Relaxed surfaces of LaRhSb (Pnma)

Miller indices refer to the conventional cell with roughly a = 7.6 Å, b = 4.7 Å, c = 7.9 Å. A slab's termination, or an adsorbate's site, needn't be the most stable one. Unless it was free, the lattice is the bulk crystal's, which may come from another functional.

A (010) slab (8 La, 8 Rh and 8 Sb atoms), relaxed in r2SCAN:
24
Lattice="7.6145 0 0 0 7.9054 0 0 0 22.6696" pbc="T T F"
Sb 1.166 4.535 7.637
Sb 4.974 7.323 7.637
La 0.282 1.278 7.766
La 4.089 2.674 7.766
Rh 5.788 4.538 8.096
Rh 1.981 7.32 8.096
La 3.477 5.56 9.976
La 7.284 6.298 9.976
Rh 5.233 0.631 10.167
Sb 2.484 0.873 10.241
Sb 6.291 3.08 10.241
Rh 1.426 3.321 10.167
Sb 1.323 4.826 12.429
Sb 5.13 7.033 12.429
Rh 6.189 4.584 12.503
Rh 2.382 7.274 12.503
La 0.33 1.608 12.694
La 4.137 2.345 12.694
Rh 5.634 0.585 14.573
Rh 1.826 3.367 14.573
La 3.525 5.231 14.904
La 7.332 6.627 14.904
Sb 2.641 0.583 15.033
Sb 6.448 3.37 15.033
